Relaxed structures: Pbam PbZrO3(001) on P-43m Cu3TaTe4(100)

1 cell of PbZrO3(001) on 2 of Cu3TaTe4(100), with [100] along [001]; the film is strained by +0.5% and +0.1% in the plane and +0.1% along its normal. The learned potential PET-MAD placed the film on the substrate, for up to three pairs of terminations. DFT then relaxed up to 6 Å on each side of the interface, with the rest of the substrate held and the rest of the film rigid, and the same atoms of each slab alone.

The interface (24 Cu, 72 O, 24 Pb, 8 Ta, 32 Te and 24 Zr atoms), relaxed in r2SCAN+rVV10:
184
Lattice="0 5.9073 0 -11.8146 0 0 0 0 61.44" pbc="T T F"
Cu -2.958 2.953 6.925
Te -10.353 1.448 7.947
Te -4.544 1.391 7.997
Te -7.371 4.463 7.953
Te -1.373 4.515 7.996
Cu -11.797 2.9 9.514
Ta -8.864 2.954 9.488
Cu -5.928 3.001 9.516
Cu -8.869 5.906 9.503
Cu -2.961 5.907 9.515
Ta -2.958 2.953 9.555
Te -7.33 1.423 11.042
Te -10.402 4.48 11.045
Te -1.429 1.41 11.055
Te -4.487 4.492 11.058
Cu -8.861 2.954 12.464
Cu -2.954 2.954 12.464
Te -10.391 1.424 13.888
Te -4.484 1.424 13.888
Te -7.331 4.484 13.888
Te -1.424 4.484 13.888
Cu -8.861 0 15.418
Cu -2.954 0 15.418
Ta -8.861 2.954 15.418
Cu -5.907 2.954 15.418
Ta -2.954 2.954 15.418
Cu 0 2.954 15.418
Te -7.331 1.424 16.948
Te -1.424 1.424 16.948
Te -10.391 4.484 16.948
Te -4.484 4.484 16.948
Cu -8.861 2.954 18.372
Cu -2.954 2.954 18.372
Te -10.391 1.424 19.796
Te -4.484 1.424 19.796
Te -7.331 4.484 19.796
Te -1.424 4.484 19.796
Cu -8.861 0 21.326
Cu -2.954 0 21.326
Ta -8.861 2.954 21.326
Cu -5.907 2.954 21.326
Ta -2.954 2.954 21.326
Cu 0 2.954 21.326
Te -7.331 1.424 22.855
Te -1.424 1.424 22.855
Te -10.391 4.484 22.855
Te -4.484 4.484 22.855
Cu -8.861 2.954 24.279
Cu -2.954 2.954 24.279
Te -10.401 1.424 25.673
Te -4.474 1.427 25.712
Te -7.325 4.496 25.67
Te -1.436 4.489 25.71
Cu -8.861 0.008 27.189
Cu -0.019 2.926 27.216
Ta -8.863 2.962 27.19
Cu -5.892 2.994 27.213
Cu -2.954 0.005 27.264
Ta -2.954 2.958 27.261
Te -7.297 1.412 28.701
Te -10.428 4.516 28.695
Te -1.437 1.445 28.783
Te -4.473 4.471 28.778
Cu -8.853 2.978 29.891
O -8.894 0.019 31.718
O -8.871 2.981 31.749
O -2.838 5.821 31.931
O -3.127 2.85 31.955
O -5.858 0.111 32.131
Zr -7.494 1.39 32.105
Zr -1.519 1.597 32.059
O -0.089 3.083 32.122
Zr -10.306 4.494 32.117
Zr -4.407 4.517 32.056
O -11.802 0.074 32.329
O -5.971 3.009 32.319
Pb -4.493 1.667 33.701
Pb -1.461 4.675 33.769
O -1.745 1.485 34.025
O -7.779 1.589 34.039
O -10.002 4.465 34.039
O -4.207 4.459 34.024
Pb -7.245 4.186 34.064
Pb -10.538 1.372 34.159
O -0.025 0.007 35.671
O -5.941 2.969 35.688
O -11.763 2.893 35.909
O -5.992 5.867 35.957
Zr -7.379 1.443 36.105
Zr -1.529 1.539 36.104
Zr -10.38 4.406 36.11
Zr -4.449 4.486 36.092
O -9.04 0.224 36.326
O -8.749 3.166 36.345
O -3.064 2.857 36.381
O -2.892 5.805 36.378
Pb -10.29 1.226 38.137
O -1.161 1.214 38.139
O -7.069 1.807 38.138
Pb -4.412 1.765 38.142
O -4.803 4.15 38.138
Pb -7.449 4.188 38.136
O -10.717 4.749 38.139
Pb -1.575 4.738 38.142
O -9.024 0.208 39.933
O -3.116 2.798 39.942
O -8.757 3.161 39.94
O -2.851 5.755 39.932
Zr -7.406 1.448 40.192
Zr -1.492 1.564 40.193
Zr -10.378 4.397 40.192
Zr -4.464 4.512 40.191
O -5.936 0.025 40.355
O -0.027 2.979 40.375
O -0.031 0.025 40.569
O -5.937 2.981 40.567
Pb -10.376 1.188 42.235
O -1.884 1.335 42.238
O -7.769 1.64 42.238
Pb -4.489 1.805 42.242
Pb -7.373 4.155 42.237
O -4.106 4.318 42.238
O -9.992 4.625 42.237
Pb -1.49 4.774 42.241
O -0.028 0.029 43.907
O -5.941 2.984 43.908
O -5.933 0.028 44.12
O -0.032 2.983 44.099
Zr -7.406 1.448 44.284
Zr -1.492 1.565 44.284
Zr -10.379 4.397 44.283
Zr -4.464 4.512 44.284
O -9.019 0.204 44.544
O -3.119 2.793 44.531
O -8.761 3.158 44.536
O -2.848 5.752 44.542
Pb -10.29 1.226 46.335
O -1.161 1.214 46.337
O -7.069 1.807 46.337
Pb -4.412 1.765 46.341
O -4.803 4.15 46.337
Pb -7.449 4.188 46.335
O -10.717 4.749 46.337
Pb -1.575 4.738 46.34
O -9.024 0.208 48.131
O -3.116 2.798 48.14
O -8.757 3.161 48.139
O -2.851 5.755 48.131
Zr -7.406 1.448 48.39
Zr -1.492 1.564 48.391
Zr -10.378 4.397 48.391
Zr -4.464 4.512 48.39
O -5.936 0.025 48.553
O -0.027 2.979 48.574
O -0.031 0.025 48.768
O -5.937 2.981 48.766
Pb -10.4 1.192 50.415
O -1.877 1.359 50.438
O -7.777 1.636 50.437
Pb -4.489 1.816 50.427
Pb -7.375 4.152 50.414
O -4.094 4.317 50.437
O -9.998 4.603 50.438
Pb -1.47 4.768 50.431
O -0.02 0.039 51.964
O -5.946 2.992 51.965
O -5.927 0.034 52.433
O -0.045 2.995 52.427
Zr -7.418 1.475 52.499
Zr -1.51 1.536 52.499
Zr -10.363 4.427 52.498
Zr -4.455 4.49 52.499
O -9.12 0.336 52.788
O -3.234 2.648 52.773
O -8.662 3.288 52.783
O -2.733 5.603 52.778
O -0.972 1.093 54.46
O -6.876 1.92 54.46
O -4.982 4.043 54.46
O -10.904 4.869 54.46
Pb -10.483 1.15 54.584
Pb -4.574 1.852 54.584
Pb -7.291 4.113 54.573
Pb -1.392 4.808 54.589

The strained slab of Pbam PbZrO3(001) alone (72 O, 24 Pb and 24 Zr atoms), relaxed in r2SCAN+rVV10:
120
Lattice="0 5.9073 0 -11.8146 0 0 0 0 36" pbc="T T F"
O -2.952 0.028 6.549
O -3.005 2.981 6.556
O -9.014 0.103 6.762
O -8.756 3.056 6.768
Zr -7.397 1.424 6.943
Zr -1.664 1.553 6.932
O -11.75 2.832 6.872
Zr -10.37 4.379 6.946
Zr -4.293 4.508 6.93
O -6.021 5.783 6.862
O -5.899 2.925 7.139
O -0.057 5.88 7.142
Pb -10.439 1.376 8.435
Pb -7.331 4.329 8.433
O -7.594 1.428 8.873
O -1.832 1.456 8.881
O -10.171 4.393 8.874
O -4.134 4.42 8.88
Pb -4.597 1.777 9.03
Pb -1.35 4.731 9.024
O -0.011 0.076 10.546
O -5.952 3.032 10.546
O -5.83 0.16 10.845
O -0.126 3.112 10.823
Zr -7.437 1.499 10.954
Zr -1.457 1.592 10.963
Zr -10.337 4.448 10.96
Zr -4.498 4.542 10.96
O -3.162 2.765 11.143
O -2.806 5.725 11.154
O -8.947 0.141 11.26
O -8.823 3.095 11.252
Pb -10.288 1.242 12.993
O -1.159 1.23 12.995
O -7.067 1.823 12.995
Pb -4.409 1.781 12.999
Pb -7.447 4.204 12.992
O -4.801 4.165 12.994
O -10.715 4.765 12.995
Pb -1.572 4.753 12.998
O -9.022 0.224 14.789
O -3.114 2.813 14.798
O -8.755 3.177 14.796
O -2.848 5.77 14.789
Zr -7.404 1.464 15.048
Zr -1.49 1.58 15.049
Zr -10.376 4.412 15.049
Zr -4.462 4.527 15.048
O -5.934 0.041 15.211
O -0.025 2.994 15.231
O -0.029 0.041 15.425
O -5.935 2.997 15.424
Pb -10.374 1.204 17.091
O -1.882 1.351 17.094
O -7.767 1.656 17.094
Pb -4.487 1.821 17.098
Pb -7.371 4.171 17.093
O -4.104 4.334 17.094
O -9.99 4.641 17.094
Pb -1.488 4.789 17.098
O -0.026 0.044 18.763
O -5.938 3 18.764
O -5.931 0.044 18.976
O -0.029 2.999 18.955
Zr -7.403 1.463 19.14
Zr -1.49 1.58 19.14
Zr -10.377 4.412 19.14
Zr -4.461 4.527 19.14
O -9.017 0.219 19.4
O -3.117 2.809 19.387
O -8.759 3.174 19.393
O -2.846 5.768 19.398
Pb -10.288 1.242 21.191
O -1.159 1.23 21.193
O -7.067 1.823 21.193
Pb -4.409 1.781 21.197
Pb -7.447 4.204 21.191
O -4.801 4.165 21.193
O -10.715 4.765 21.193
Pb -1.572 4.753 21.196
O -9.022 0.224 22.987
O -3.114 2.813 22.996
O -8.755 3.177 22.995
O -2.848 5.77 22.987
Zr -7.404 1.464 23.246
Zr -1.49 1.58 23.247
Zr -10.376 4.412 23.247
Zr -4.462 4.527 23.246
O -5.934 0.041 23.409
O -0.025 2.994 23.43
O -0.029 0.041 23.624
O -5.935 2.997 23.622
Pb -10.398 1.208 25.271
O -1.875 1.375 25.294
O -7.775 1.652 25.293
Pb -4.486 1.832 25.283
Pb -7.373 4.168 25.27
O -4.092 4.333 25.293
O -9.996 4.618 25.294
Pb -1.468 4.784 25.287
O -0.018 0.055 26.82
O -5.944 3.007 26.821
O -5.924 0.05 27.289
O -0.043 3.01 27.284
Zr -7.416 1.49 27.355
Zr -1.508 1.551 27.355
Zr -10.361 4.442 27.355
Zr -4.453 4.506 27.355
O -9.117 0.352 27.644
O -3.232 2.664 27.629
O -8.66 3.304 27.639
O -2.731 5.619 27.634
O -0.97 1.109 29.316
O -6.874 1.935 29.316
O -4.98 4.059 29.316
O -10.902 4.885 29.316
Pb -10.481 1.166 29.44
Pb -4.572 1.868 29.44
Pb -7.289 4.128 29.429
Pb -1.39 4.823 29.445

The interface (24 Cu, 72 O, 24 Pb, 8 Ta, 32 Te and 24 Zr atoms), relaxed in r2SCAN+rVV10:
184
Lattice="0 5.9073 0 -11.8146 0 0 0 0 61.44" pbc="T T F"
Cu -2.958 2.953 6.967
Te -10.353 1.448 7.989
Te -4.544 1.391 8.039
Te -7.371 4.463 7.995
Te -1.373 4.515 8.039
Ta -8.864 2.954 9.53
Cu -8.869 5.906 9.546
Cu -11.797 2.9 9.556
Cu -5.928 3.001 9.558
Ta -2.958 2.953 9.597
Cu -2.961 5.907 9.557
Te -7.33 1.423 11.084
Te -1.429 1.41 11.097
Te -10.402 4.48 11.088
Te -4.487 4.492 11.101
Cu -8.861 2.954 12.507
Cu -2.954 2.954 12.507
Te -10.391 1.424 13.931
Te -4.484 1.424 13.931
Te -7.331 4.484 13.931
Te -1.424 4.484 13.931
Cu -8.861 0 15.46
Cu -2.954 0 15.46
Ta -8.861 2.954 15.46
Cu -5.907 2.954 15.46
Ta -2.954 2.954 15.46
Cu 0 2.954 15.46
Te -7.331 1.424 16.99
Te -1.424 1.424 16.99
Te -10.391 4.484 16.99
Te -4.484 4.484 16.99
Cu -8.861 2.954 18.414
Cu -2.954 2.954 18.414
Te -10.391 1.424 19.838
Te -4.484 1.424 19.838
Te -7.331 4.484 19.838
Te -1.424 4.484 19.838
Cu -8.861 0 21.368
Cu -2.954 0 21.368
Ta -8.861 2.954 21.368
Cu -5.907 2.954 21.368
Ta -2.954 2.954 21.368
Cu 0 2.954 21.368
Te -7.331 1.424 22.897
Te -1.424 1.424 22.897
Te -10.391 4.484 22.897
Te -4.484 4.484 22.897
Cu -8.861 2.954 24.321
Cu -2.954 2.954 24.321
Te -10.398 1.42 25.715
Te -7.324 4.491 25.714
Te -4.471 1.423 25.753
Te -1.435 4.488 25.75
Cu -8.86 0.002 27.232
Ta -8.861 2.956 27.233
Cu -2.953 0.002 27.308
Cu -0.019 2.923 27.253
Cu -5.887 2.99 27.255
Ta -2.953 2.957 27.302
Te -7.292 1.404 28.74
Te -10.429 4.51 28.74
Te -1.432 1.445 28.821
Te -4.472 4.469 28.822
Cu -8.855 2.963 29.931
O -2.936 0.022 31.818
O -8.844 2.975 31.784
O -8.842 0.022 31.858
O -2.935 2.977 31.997
Zr -1.551 1.512 32.099
Zr -4.32 4.44 32.099
Zr -7.407 1.429 32.153
Zr -10.277 4.526 32.152
O -5.852 0.093 32.303
O -11.76 2.911 32.311
O -5.928 3.043 32.31
O -0.02 5.859 32.301
Pb -4.497 1.323 33.947
Pb -1.372 4.628 33.945
Pb -10.491 1.714 33.988
Pb -7.193 4.242 33.99
O -1.774 1.287 34.065
O -7.723 1.704 34.073
O -9.963 4.25 34.072
O -4.098 4.665 34.066
O -5.782 0.171 35.841
O -11.688 2.829 35.82
O -6.001 3.128 35.824
O -0.09 5.782 35.843
Zr -7.376 1.434 36.142
Zr -1.467 1.552 36.13
Zr -4.402 4.401 36.131
Zr -10.309 4.519 36.142
O -8.842 0.022 36.349
O -2.936 2.976 36.31
O -2.937 0.024 36.497
O -8.845 2.975 36.499
Pb -4.372 1.198 38.166
O -1.105 1.362 38.167
O -6.991 1.669 38.167
Pb -10.304 1.817 38.171
Pb -7.376 4.138 38.165
O -10.698 4.286 38.167
O -4.769 4.591 38.167
Pb -1.489 4.756 38.171
O -2.94 0.027 39.837
O -8.842 2.979 39.836
O -8.846 0.026 40.028
O -2.932 2.979 40.049
Zr -7.379 1.44 40.213
Zr -1.463 1.555 40.213
Zr -4.405 4.398 40.214
Zr -10.306 4.515 40.213
O -5.76 0.201 40.466
O -11.662 2.796 40.471
O -6.018 3.154 40.473
O -0.119 5.744 40.46
Pb -4.449 1.232 42.264
O -1.802 1.193 42.266
Pb -10.389 1.781 42.27
O -7.716 1.792 42.266
O -9.975 4.165 42.266
Pb -7.289 4.177 42.264
Pb -1.411 4.716 42.27
O -4.069 4.758 42.266
O -5.757 0.204 44.068
O -11.665 2.798 44.06
O -6.023 3.159 44.06
O -0.115 5.748 44.069
Zr -7.378 1.44 44.32
Zr -1.464 1.555 44.319
Zr -4.406 4.399 44.319
Zr -10.306 4.515 44.32
O -8.841 0.022 44.503
O -2.936 2.976 44.482
O -2.937 0.024 44.695
O -8.845 2.975 44.697
Pb -4.372 1.198 46.365
O -1.105 1.362 46.365
O -6.991 1.669 46.365
Pb -10.304 1.817 46.369
Pb -7.376 4.138 46.363
O -10.698 4.286 46.366
O -4.769 4.591 46.365
Pb -1.489 4.756 46.369
O -2.94 0.027 48.036
O -8.842 2.979 48.034
O -8.846 0.026 48.226
O -2.932 2.979 48.248
Zr -7.379 1.44 48.411
Zr -1.463 1.555 48.411
Zr -4.405 4.398 48.412
Zr -10.306 4.515 48.411
O -5.76 0.201 48.664
O -11.662 2.796 48.67
O -6.018 3.154 48.671
O -0.119 5.744 48.658
Pb -4.477 1.23 50.45
O -1.743 1.182 50.469
Pb -10.385 1.775 50.454
O -7.664 1.811 50.465
O -10.034 4.145 50.468
Pb -7.296 4.18 50.453
Pb -1.393 4.72 50.452
O -4.116 4.771 50.468
O -5.66 0.367 52.324
O -11.554 2.619 52.337
O -6.111 3.316 52.313
O -0.22 5.573 52.333
Zr -7.42 1.464 52.547
Zr -1.515 1.535 52.549
Zr -4.355 4.415 52.546
Zr -10.262 4.495 52.55
O -8.851 0.035 52.7
O -2.93 2.978 52.693
O -2.938 0.025 52.884
O -8.83 2.99 52.878
Pb -4.64 1.042 54.535
O -0.938 1.257 54.517
O -6.841 1.745 54.513
Pb -10.552 1.952 54.529
Pb -7.136 4 54.544
O -10.836 4.213 54.517
O -4.936 4.692 54.513
Pb -1.221 4.903 54.537

The strained slab of Pbam PbZrO3(001) alone (72 O, 24 Pb and 24 Zr atoms), relaxed in r2SCAN+rVV10:
120
Lattice="0 5.9073 0 -11.8146 0 0 0 0 35.84" pbc="T T F"
O -2.933 0.028 6.504
O -8.844 2.981 6.516
O -8.836 0.025 6.643
O -2.936 2.978 6.644
Zr -7.49 1.516 6.928
Zr -1.577 1.498 6.923
Zr -10.198 4.455 6.926
Zr -4.282 4.47 6.924
O -5.865 0.099 7.112
O -11.773 2.91 7.104
O -5.908 3.052 7.112
O -0.002 5.864 7.101
Pb -4.609 1.396 8.721
Pb -10.513 1.637 8.729
Pb -7.165 4.351 8.719
Pb -1.258 4.583 8.73
O -1.809 1.331 8.85
O -7.723 1.67 8.855
O -9.971 4.292 8.854
O -4.047 4.628 8.851
O -5.798 0.158 10.592
O -11.703 2.851 10.589
O -5.978 3.115 10.588
O -0.074 5.804 10.601
Zr -7.383 1.454 10.922
Zr -1.476 1.562 10.918
Zr -4.392 4.408 10.916
Zr -10.296 4.518 10.924
O -2.933 2.985 11.143
O -8.841 0.031 11.151
O -2.935 0.032 11.282
O -8.843 2.983 11.284
Pb -7.374 4.146 12.95
Pb -4.371 1.206 12.952
O -1.103 1.369 12.952
O -6.989 1.677 12.952
Pb -10.302 1.825 12.956
O -10.697 4.294 12.952
O -4.767 4.599 12.952
Pb -1.487 4.764 12.956
O -2.938 0.035 14.622
O -8.84 2.987 14.621
O -8.844 0.034 14.813
O -2.93 2.987 14.835
Zr -7.377 1.448 14.998
Zr -1.461 1.563 14.998
Zr -4.403 4.406 14.999
Zr -10.304 4.523 14.998
O -0.117 5.752 15.245
O -5.758 0.209 15.251
O -11.661 2.804 15.256
O -6.017 3.162 15.258
Pb -4.447 1.239 17.049
Pb -7.287 4.185 17.049
O -1.8 1.201 17.051
Pb -10.387 1.789 17.055
O -7.715 1.8 17.051
O -9.973 4.173 17.051
Pb -1.409 4.724 17.055
O -4.067 4.766 17.051
O -11.663 2.806 18.845
O -6.022 3.167 18.846
O -5.755 0.212 18.853
O -0.114 5.756 18.855
Zr -7.376 1.448 19.105
Zr -1.462 1.563 19.104
Zr -4.404 4.407 19.105
Zr -10.304 4.522 19.106
O -8.84 0.03 19.288
O -2.934 2.984 19.267
O -2.935 0.032 19.48
O -8.843 2.983 19.482
Pb -4.371 1.206 21.15
Pb -7.374 4.146 21.148
O -1.103 1.369 21.15
O -6.989 1.677 21.15
Pb -10.302 1.825 21.154
O -10.697 4.294 21.151
O -4.767 4.599 21.15
Pb -1.487 4.764 21.154
O -2.938 0.035 22.821
O -8.84 2.987 22.819
O -8.844 0.034 23.012
O -2.93 2.987 23.033
Zr -7.377 1.448 23.196
Zr -1.461 1.563 23.197
Zr -4.403 4.406 23.197
Zr -10.304 4.523 23.196
O -5.758 0.209 23.449
O -0.117 5.752 23.443
O -11.661 2.804 23.455
O -6.017 3.162 23.456
Pb -4.475 1.238 25.236
Pb -10.383 1.782 25.239
Pb -7.294 4.188 25.238
Pb -1.391 4.728 25.237
O -1.741 1.19 25.255
O -7.663 1.819 25.25
O -10.032 4.153 25.253
O -4.114 4.779 25.253
O -5.658 0.375 27.109
O -11.552 2.627 27.122
O -6.109 3.324 27.098
O -0.218 5.581 27.119
Zr -7.418 1.472 27.332
Zr -1.513 1.542 27.334
Zr -4.354 4.422 27.331
Zr -10.261 4.503 27.335
O -8.85 0.043 27.485
O -2.929 2.986 27.479
O -2.937 0.033 27.67
O -8.828 2.998 27.663
Pb -4.638 1.05 29.32
O -0.936 1.265 29.302
O -6.839 1.753 29.298
Pb -10.551 1.96 29.314
Pb -7.134 4.008 29.329
O -10.834 4.221 29.302
O -4.934 4.7 29.298
Pb -1.219 4.911 29.322

The interface (24 Cu, 72 O, 24 Pb, 8 Ta, 32 Te and 24 Zr atoms), relaxed in r2SCAN+rVV10:
184
Lattice="0 5.9073 0 -11.8146 0 0 0 0 61.44" pbc="T T F"
Cu -2.958 2.953 6.878
Te -10.353 1.448 7.9
Te -4.544 1.391 7.949
Te -7.371 4.463 7.906
Te -1.373 4.515 7.949
Ta -8.864 2.954 9.441
Cu -11.797 2.9 9.467
Cu -5.928 3.001 9.469
Ta -2.958 2.953 9.507
Cu -8.869 5.906 9.456
Cu -2.961 5.907 9.468
Te -7.33 1.423 10.995
Te -1.429 1.41 11.008
Te -10.402 4.48 10.998
Te -4.487 4.492 11.011
Cu -8.861 2.954 12.417
Cu -2.954 2.954 12.417
Te -10.391 1.424 13.841
Te -4.484 1.424 13.841
Te -7.331 4.484 13.841
Te -1.424 4.484 13.841
Cu -8.861 0 15.371
Cu -2.954 0 15.371
Ta -8.861 2.954 15.371
Cu -5.907 2.954 15.371
Ta -2.954 2.954 15.371
Cu 0 2.954 15.371
Te -7.331 1.424 16.901
Te -1.424 1.424 16.901
Te -10.391 4.484 16.901
Te -4.484 4.484 16.901
Cu -8.861 2.954 18.325
Cu -2.954 2.954 18.325
Te -10.391 1.424 19.749
Te -4.484 1.424 19.749
Te -7.331 4.484 19.749
Te -1.424 4.484 19.749
Cu -8.861 0 21.278
Cu -2.954 0 21.278
Ta -8.861 2.954 21.278
Cu -5.907 2.954 21.278
Ta -2.954 2.954 21.278
Cu 0 2.954 21.278
Te -7.331 1.424 22.808
Te -1.424 1.424 22.808
Te -10.391 4.484 22.808
Te -4.484 4.484 22.808
Cu -8.861 2.954 24.232
Cu -2.954 2.954 24.232
Te -4.496 1.427 25.637
Te -1.415 4.484 25.632
Te -10.372 1.428 25.656
Te -7.331 4.49 25.651
Cu -2.962 5.897 27.143
Cu -8.842 0.015 27.181
Cu -11.802 2.962 27.158
Ta -8.851 2.96 27.194
Cu -5.876 2.991 27.171
Ta -2.948 2.951 27.167
Te -1.421 1.417 28.647
Te -7.28 1.432 28.707
Te -10.389 4.516 28.714
Te -4.426 4.454 28.731
Cu -8.7 3.104 29.972
Pb -2.774 0.437 31.736
Pb -0.1 2.691 31.752
O -8.351 3.445 31.794
Pb -5.881 3.386 31.838
O -0.479 0.471 31.921
O -2.375 2.632 31.934
O -6.313 5.568 31.871
Pb -8.603 5.83 31.91
O -4.192 1.322 33.6
O -10.536 1.884 33.585
O -4.517 4.281 33.582
O -10.003 4.843 33.628
Zr -5.813 0.116 33.831
O -7.461 1.423 33.802
Zr -8.829 3.009 33.831
Zr -11.751 0.038 33.853
Zr -2.877 3.069 33.877
O -1.343 4.451 33.976
O -7.271 4.411 34.245
O -1.431 1.514 34.393
O -11.339 0.231 35.919
Pb -2.861 0.385 35.945
Pb -11.777 2.712 35.915
O -3.276 2.866 35.926
O -9.135 3.149 35.884
Pb -5.882 3.356 35.943
Pb -8.786 5.668 35.895
O -5.522 5.805 35.895
O -1.41 1.546 37.577
O -7.322 4.498 37.576
O -7.319 1.545 37.768
O -1.418 4.498 37.789
Zr -11.76 0.01 37.954
Zr -5.858 0.127 37.953
Zr -8.786 2.959 37.953
Zr -2.887 3.074 37.953
O -4.231 1.356 38.2
O -10.404 1.72 38.206
O -4.502 4.315 38.211
O -10.146 4.673 38.213
Pb -2.939 0.328 40.01
O -0.281 0.369 40.006
O -2.548 2.712 40.006
Pb -11.716 2.751 40.004
O -8.448 3.311 40.006
Pb -5.776 3.3 40.01
Pb -8.875 5.696 40.004
O -6.19 5.684 40.006
O -4.234 1.36 41.809
O -10.408 1.724 41.808
O -4.5 4.317 41.8
O -10.141 4.678 41.8
Zr -11.759 0.011 42.059
Zr -5.858 0.126 42.06
Zr -8.787 2.959 42.06
Zr -2.886 3.074 42.059
O -7.323 1.541 42.243
O -1.414 4.495 42.222
O -1.413 1.543 42.435
O -7.319 4.494 42.437
O -11.396 0.203 44.105
Pb -2.861 0.368 44.109
Pb -11.792 2.717 44.105
O -3.245 2.881 44.105
O -9.173 3.188 44.105
Pb -5.861 3.336 44.109
Pb -8.789 5.657 44.103
O -5.466 5.805 44.106
O -1.41 1.546 45.776
O -7.322 4.498 45.774
O -7.319 1.545 45.966
O -1.418 4.498 45.988
Zr -11.76 0.01 46.152
Zr -5.858 0.127 46.151
Zr -8.786 2.959 46.151
Zr -2.887 3.074 46.151
O -4.231 1.356 46.398
O -10.404 1.72 46.404
O -4.502 4.315 46.41
O -10.146 4.673 46.411
Pb -2.939 0.328 48.208
O -0.281 0.369 48.204
O -2.548 2.712 48.204
Pb -11.716 2.751 48.202
O -8.448 3.311 48.205
Pb -5.776 3.3 48.208
Pb -8.875 5.696 48.203
O -6.19 5.684 48.205
O -4.234 1.36 50.008
O -10.408 1.724 50.006
O -4.5 4.317 49.998
O -10.141 4.678 49.999
Zr -5.842 0.117 50.247
Zr -8.8 2.968 50.246
Zr -11.753 0.021 50.253
Zr -2.892 3.066 50.252
O -7.326 1.538 50.403
O -1.408 4.488 50.368
O -1.412 1.542 50.718
O -7.323 4.495 50.719
O -11.453 0.036 52.322
O -5.549 0.066 52.321
O -9.107 3.018 52.319
O -3.179 3.043 52.323
Pb -8.633 5.757 52.432
Pb -2.737 0.288 52.485
Pb -0.105 2.812 52.458
Pb -6.01 3.238 52.462
O -1.41 1.547 53.987
O -7.328 4.5 53.978
Zr -5.74 0.166 54.256
O -7.316 1.551 54.281
Zr -8.914 2.921 54.256
Zr -3.003 3.126 54.262
O -1.421 4.502 54.286
Zr -11.634 5.871 54.261
O -4.254 1.488 54.537
O -10.378 1.581 54.554
O -4.48 4.448 54.563
O -10.179 4.529 54.575

The strained slab of Pbam PbZrO3(001) alone (72 O, 24 Pb and 24 Zr atoms), relaxed in r2SCAN+rVV10:
120
Lattice="0 5.9073 0 -11.8146 0 0 0 0 35.84" pbc="T T F"
Pb -5.963 3.36 6.545
Pb -2.744 0.4 6.55
O -0.446 0.495 6.646
O -2.358 2.605 6.646
Pb -0.058 2.696 6.55
O -8.26 3.449 6.648
O -6.351 5.562 6.646
Pb -8.652 5.652 6.552
O -4.097 1.207 8.343
O -10.509 1.883 8.336
O -4.612 4.161 8.339
O -10.014 4.838 8.337
Zr -11.735 0.049 8.6
Zr -5.827 0.101 8.6
O -7.304 1.554 8.644
Zr -8.79 3.002 8.6
Zr -2.882 3.053 8.598
O -1.41 4.512 8.639
O -1.396 1.558 9.107
O -7.312 4.51 9.109
O -11.373 0.226 10.661
Pb -2.854 0.389 10.683
Pb -11.769 2.713 10.687
O -3.245 2.876 10.661
O -9.154 3.185 10.661
Pb -5.859 3.345 10.68
Pb -8.757 5.665 10.683
O -5.458 5.823 10.66
O -1.396 1.555 12.333
O -7.309 4.507 12.331
O -7.305 1.554 12.523
O -1.404 4.506 12.545
Zr -11.746 0.018 12.709
Zr -5.845 0.135 12.708
Zr -8.772 2.967 12.708
Zr -2.873 3.082 12.709
O -4.218 1.364 12.955
O -10.391 1.729 12.961
O -4.489 4.323 12.967
O -10.133 4.682 12.968
Pb -2.925 0.336 14.765
O -0.268 0.378 14.761
O -2.534 2.72 14.761
Pb -11.702 2.759 14.759
O -8.434 3.32 14.761
Pb -5.762 3.308 14.765
Pb -8.862 5.704 14.76
O -6.176 5.692 14.761
O -4.221 1.368 16.565
O -10.394 1.732 16.563
O -4.486 4.325 16.555
O -10.127 4.686 16.556
Zr -11.745 0.019 16.815
Zr -5.845 0.135 16.816
Zr -8.773 2.967 16.815
Zr -2.873 3.082 16.814
O -7.309 1.549 16.998
O -1.401 4.503 16.977
O -1.399 1.552 17.19
O -7.306 4.503 17.192
O -11.382 0.211 18.861
Pb -2.848 0.376 18.864
Pb -11.778 2.726 18.86
O -3.231 2.889 18.861
O -9.16 3.196 18.86
Pb -5.847 3.344 18.864
Pb -8.775 5.666 18.858
O -5.453 5.813 18.861
O -1.396 1.555 20.531
O -7.309 4.507 20.53
O -7.305 1.554 20.722
O -1.404 4.506 20.743
Zr -11.746 0.018 20.907
Zr -5.845 0.135 20.907
Zr -8.772 2.967 20.907
Zr -2.873 3.082 20.907
O -4.218 1.364 21.154
O -10.391 1.729 21.159
O -4.489 4.323 21.165
O -10.133 4.682 21.167
Pb -2.925 0.336 22.964
O -0.268 0.378 22.96
O -2.534 2.72 22.959
Pb -11.702 2.759 22.958
O -8.434 3.32 22.96
Pb -5.762 3.308 22.963
Pb -8.862 5.704 22.958
O -6.176 5.692 22.96
O -4.221 1.368 24.763
O -10.394 1.732 24.762
O -4.486 4.325 24.754
O -10.127 4.686 24.754
Zr -11.74 0.029 25.008
Zr -5.828 0.126 25.002
Zr -8.787 2.976 25.001
Zr -2.878 3.074 25.007
O -1.395 4.497 25.124
O -7.312 1.546 25.158
O -1.399 1.551 25.474
O -7.309 4.504 25.474
O -11.439 0.045 27.078
O -5.535 0.074 27.076
O -9.093 3.027 27.075
O -3.166 3.051 27.078
Pb -2.724 0.296 27.24
Pb -0.091 2.821 27.213
Pb -5.996 3.247 27.218
Pb -8.619 5.765 27.187
O -1.397 1.555 28.742
O -7.315 4.509 28.733
Zr -5.726 0.174 29.011
O -7.302 1.56 29.036
Zr -8.9 2.93 29.011
Zr -2.989 3.135 29.017
O -1.407 4.511 29.041
Zr -11.62 5.88 29.017
O -4.24 1.497 29.292
O -10.364 1.589 29.31
O -10.166 4.538 29.331
O -4.466 4.456 29.318
